Relaxed point defects in Ge3Si13 (P1)

Each is one defect in a periodic cell, named by the atoms that it adds and removes. Nearby atoms may have rearranged, and its site needn't be the most stable one. Unless it was free, the lattice is the bulk crystal's, which may come from another functional.

One interstitial Na atom (Ge12NaSi52), relaxed in r2SCAN with the lattice free:
65
Lattice="-3.3564 1.1071 9.6382 -5.6321 10.2067 -0.0151 -14.5892 -7.9891 19.2606" pbc="T T T"
Si -2.264 0.984 3.02
Ge -5.668 7.232 3.483
Si -7.938 7.498 4.216
Si -5.63 3.556 4.638
Si -4.479 5.609 4.782
Si -5.626 -0.1 5.848
Si -4.503 1.974 5.975
Si -7.891 8.258 6.455
Si -4.492 -1.682 7.184
Si -7.851 4.545 7.63
Si -6.777 6.634 7.756
Si -4.564 2.767 8.189
Ge -10.11 4.773 8.399
Si -7.838 0.897 8.822
Si -6.752 2.98 9.008
Si -10.152 9.18 9.421
Ge -10.085 1.125 9.614
Ge -3.436 1.203 9.551
Ge -7.87 -2.885 10.07
Ge -6.747 -0.712 10.231
Si -10.162 5.424 10.699
Si -9.101 7.483 10.79
Si -6.734 3.663 11.283
Si -12.37 5.725 11.449
Si -10.103 1.848 11.911
Si -8.967 3.909 12.04
Si -6.735 0.013 12.522
Si -12.343 2.106 12.64
Ge -10.106 -1.843 13.081
Si -8.968 0.271 13.244
Si -12.362 6.497 13.685
Si -12.373 -1.608 13.846
Si -15.738 4.669 14.274
Si -14.598 6.727 14.398
Si -12.355 2.839 14.888
Si -11.222 4.912 15.026
Si -15.729 1.043 15.566
Si -14.596 3.104 15.628
Si -12.344 -0.842 16.079
Si -11.22 1.244 16.222
Ge -14.621 7.528 16.65
Si -14.566 -0.58 16.814
Si -12.316 -4.549 17.269
Si -11.253 -2.455 17.41
Si -14.626 3.8 17.874
Ge -14.57 -4.295 18.054
Si -17.946 2.029 18.428
Si -16.838 4.092 18.63
Si -14.464 0.08 19.06
Ge -17.971 -1.811 19.677
Ge -16.68 0.387 19.801
Si -14.592 -3.586 20.346
Si -13.48 -1.519 20.457
Na -19.084 0.599 20.591
Si -16.855 4.765 20.91
Si -16.82 -3.376 21.086
Si -20.244 3.003 21.554
Si -19.083 5.047 21.666
Si -16.798 1.134 22.172
Si -19.076 1.43 22.994
Si -16.832 -2.593 23.317
Si -16.843 -6.252 24.522
Si -15.701 -4.182 24.664
Si -21.353 2.356 25.846
Ge -19.091 -1.561 26.29

One interstitial Cl atom (ClGe12Si52), relaxed in r2SCAN with the lattice free:
65
Lattice="-3.34 1.1145 9.6064 -5.5729 10.2842 -0.005 -14.5992 -8.1205 19.1775" pbc="T T T"
Si -2.188 0.971 3.014
Ge -5.559 7.284 3.462
Si -7.834 7.534 4.228
Si -5.73 3.43 4.668
Si -4.654 5.473 4.815
Si -5.571 -0.135 5.864
Si -4.463 1.949 6.012
Si -7.802 8.276 6.47
Si -10.032 8.55 7.194
Si -7.787 4.568 7.647
Si -6.696 6.67 7.792
Si -4.469 2.694 8.249
Ge -10.05 4.774 8.42
Si -7.808 0.891 8.828
Si -6.703 2.937 8.96
Si -10.015 9.246 9.443
Ge -7.874 -2.883 10.031
Ge -6.698 -0.726 10.198
Si -10.058 5.546 10.691
Si -8.956 7.636 10.794
Si -6.726 3.571 11.207
Si -12.291 5.825 11.403
Si -10.061 1.853 11.86
Si -8.941 3.918 11.994
Si -6.636 0.007 12.49
Si -12.277 2.288 12.57
Ge -9.939 -1.831 13.006
Si -8.855 0.308 13.201
Si -12.289 6.54 13.655
Si -11.957 -0.929 13.848
Si -15.653 4.656 14.229
Si -14.525 6.753 14.38
Si -12.348 2.828 14.872
Si -11.257 4.903 15.027
Si -15.692 0.954 15.434
Si -14.58 3.046 15.595
Si -12.264 -0.783 16.143
Si -11.143 1.281 16.221
Ge -14.519 7.552 16.633
Si -14.551 -0.649 16.74
Si -12.312 -4.631 17.239
Si -11.22 -2.519 17.353
Si -14.564 3.791 17.833
Ge -14.572 -4.433 18.022
Si -17.89 1.952 18.409
Si -16.778 4.061 18.585
Si -14.536 0.041 19.001
Ge -20.151 2.142 19.186
Ge -13.42 2.174 19.191
Ge -17.935 -1.851 19.667
Ge -16.764 0.356 19.814
Si -14.582 -3.674 20.309
Si -13.493 -1.555 20.373
Si -16.771 4.897 20.808
Si -16.865 -3.635 20.914
Si -20.12 2.923 21.464
Si -18.999 5.02 21.599
Si -16.737 1.392 22.012
Si -18.992 1.337 22.801
Cl -16.823 -1.273 22.999
Si -17.165 -3.413 23.222
Si -16.813 -6.456 24.46
Si -15.639 -4.399 24.657
Si -21.267 2.236 25.798
Ge -19.03 -1.686 26.192

One interstitial F atom (FGe12Si52), relaxed in r2SCAN with the lattice free:
65
Lattice="-3.4032 1.096 9.6482 -5.6371 10.1966 -0.0001 -14.69 -8.0011 19.3264" pbc="T T T"
Si -2.144 0.92 3.03
Ge -5.696 7.26 3.461
Si -7.968 7.505 4.234
Si -5.724 3.592 4.772
Si -4.53 5.626 4.776
Si -5.668 -0.098 5.885
Si -4.505 1.954 5.962
Si -7.933 8.258 6.472
Si -4.524 -1.675 7.222
Si -7.91 4.559 7.714
Si -6.82 6.641 7.789
Si -4.482 2.672 8.196
Ge -10.179 4.775 8.484
Si -7.892 0.899 8.876
Si -6.694 2.933 8.92
Si -10.15 9.185 9.477
Ge -10.169 1.119 9.664
Ge -7.961 -2.828 10.088
Ge -6.765 -0.706 10.25
Si -10.307 5.585 10.731
Si -9.091 7.594 10.841
Si -6.263 3.602 11.121
Si -12.508 5.768 11.497
F -7.951 3.722 11.628
Si -10.314 1.789 11.977
Si -9.586 3.982 12.253
Si -6.808 0.023 12.536
Si -12.524 2.061 12.715
Ge -10.191 -1.833 13.123
Si -9.053 0.286 13.286
Si -12.463 6.503 13.74
Si -12.467 -1.607 13.901
Si -15.816 4.658 14.332
Si -9.058 -3.47 14.463
Si -12.469 2.826 14.954
Si -11.373 4.919 15.126
Si -15.826 0.998 15.544
Si -14.709 3.072 15.695
Si -12.457 -0.846 16.139
Si -11.32 1.236 16.284
Ge -14.712 7.52 16.716
Si -14.687 -0.571 16.882
Si -12.404 -4.552 17.322
Si -11.349 -2.456 17.456
Si -14.742 3.791 17.939
Ge -14.662 -4.318 18.102
Si -18.055 1.986 18.513
Si -16.955 4.063 18.701
Si -14.696 0.099 19.138
Ge -20.305 2.193 19.305
Ge -18.105 -1.774 19.761
Ge -16.951 0.385 19.913
Si -14.64 -3.566 20.383
Si -13.602 -1.466 20.489
Si -16.975 4.762 20.973
Si -16.847 -3.3 21.129
Si -20.261 2.92 21.595
Si -19.2 5.023 21.733
Si -16.991 1.067 22.216
Si -19.196 1.334 22.96
Si -16.963 -2.612 23.39
Si -16.944 -6.272 24.566
Si -15.821 -4.196 24.728
Si -21.474 2.328 25.925
Ge -19.234 -1.58 26.363

One interstitial N atom (Ge12NSi52, net moment 1 μB), relaxed in r2SCAN with the lattice free:
65
Lattice="-3.3572 1.184 9.6457 -5.6526 10.3194 0.0466 -14.4227 -7.8398 19.2542" pbc="T T T"
Si -2.186 1.016 3.007
Ge -5.645 7.327 3.443
Si -7.885 7.641 4.257
Si -5.593 3.622 4.671
Si -4.508 5.705 4.805
Si -5.564 -0.051 5.854
Si -4.462 2.033 6.014
Si -7.904 8.372 6.489
Si -4.443 -1.633 7.21
Si -7.911 4.584 7.693
Si -6.878 6.722 7.819
Si -4.447 2.783 8.257
Ge -10.242 4.757 8.486
Si -7.726 0.97 8.835
Si -6.672 3.058 9.034
Si -9.965 9.426 9.487
Ge -9.954 1.144 9.645
Ge -7.732 -2.754 10.083
Ge -6.569 -0.594 10.228
Si -10.09 5.631 10.733
Si -9.018 7.734 10.819
Si -6.695 3.768 11.308
Si -12.259 5.989 11.551
Si -10.025 1.985 11.898
Si -8.925 4.063 12.065
Si -6.663 0.132 12.521
Si -12.258 2.241 12.627
Ge -10.007 -1.716 13.088
Si -8.895 0.408 13.249
Si -12.298 6.737 13.771
Si -12.267 -1.447 13.854
Si -15.662 4.909 14.406
Si -14.529 6.97 14.488
Si -12.258 3.009 14.864
Si -11.183 5.096 15.069
Si -15.592 1.151 15.428
Si -14.489 3.225 15.585
Si -12.274 -0.636 16.077
Si -11.148 1.432 16.229
Ge -14.567 7.742 16.748
Si -14.498 -0.402 16.83
Si -12.323 -4.202 17.256
Si -11.158 -2.202 17.416
Si -14.626 3.701 17.868
Ge -14.541 -4.073 18.072
N -16.297 3.4 18.319
Si -17.511 2.117 18.372
Si -17.218 4.724 18.948
Si -14.421 0.218 19.107
Ge -19.813 2.559 19.231
Ge -17.835 -1.616 19.721
Ge -16.656 0.502 19.88
Si -14.458 -3.403 20.379
Si -13.348 -1.337 20.475
Si -16.675 -3.175 21.123
Si -16.787 5.161 21.156
Si -20.019 3.243 21.554
Si -13.367 -4.963 21.78
Si -16.707 1.332 22.13
Si -18.928 1.597 22.846
Si -16.694 -2.377 23.357
Si -16.649 -6.071 24.522
Si -15.585 -3.964 24.74
Si -21.171 2.579 25.819
Ge -19.048 -1.298 26.3

One interstitial C atom (CGe12Si52), relaxed in r2SCAN with the lattice free:
65
Lattice="-3.4101 1.1802 9.5942 -5.6542 10.3279 0.0718 -14.6096 -7.8992 19.1757" pbc="T T T"
Ge -0.075 0.049 0.108
Si -2.256 1.057 3.251
Ge -5.667 7.369 3.454
Si -7.945 7.582 4.208
Si -5.716 3.691 4.676
Si -4.534 5.735 4.784
Si -5.615 -0.007 5.85
Si -4.623 2.13 6.034
Si -7.946 8.154 6.48
Si -4.467 -1.597 7.175
Si -7.897 4.579 7.709
Si -6.801 6.632 7.818
Si -4.61 2.805 8.292
Ge -10.15 4.906 8.448
Si -7.871 0.978 8.851
Si -6.789 3.051 9.112
Si -10.154 9.403 9.504
Ge -7.902 -2.761 10.039
Ge -6.744 -0.614 10.228
Si -10.182 5.671 10.718
Si -9.093 7.757 10.794
Si -6.788 3.802 11.385
Si -12.411 5.938 11.464
Si -10.158 2.002 11.896
Si -9.048 4.084 12.052
Si -6.774 0.154 12.521
Si -12.405 2.258 12.612
Ge -10.155 -1.713 13.019
Si -9.021 0.408 13.214
Si -12.432 -1.405 13.719
Si -12.461 6.691 13.687
Si -15.802 4.882 14.313
Si -9.027 -3.365 14.354
Si -12.435 2.991 14.868
Si -11.346 5.091 15.031
Si -15.541 1.054 15.363
Si -14.685 3.254 15.625
Si -12.34 -0.698 15.988
Si -11.267 1.407 16.199
Ge -14.661 7.784 16.673
Si -14.528 -0.499 16.78
Si -12.335 -4.375 17.225
Si -11.265 -2.293 17.344
Si -14.715 3.99 17.866
Ge -14.601 -4.205 18.022
Si -18.19 2.465 18.345
Si -16.895 4.376 18.67
Si -14.65 0.279 18.987
Ge -13.542 2.396 19.214
Ge -18.033 -1.581 19.622
Ge -16.959 0.647 19.562
Si -14.654 -3.418 20.282
Si -13.586 -1.319 20.356
Si -16.938 5.063 20.916
Si -16.883 -3.173 21.021
Si -13.521 -5.012 21.604
Si -20.333 3.253 21.616
Si -16.916 1.367 21.905
Si -19.108 1.574 22.719
Si -16.906 -2.327 23.218
Si -15.782 -3.886 24.566
Si -16.96 -5.905 24.676
Si -21.138 2.064 25.659
Ge -19.148 -1.39 26.214
C -21.893 3.551 26.161
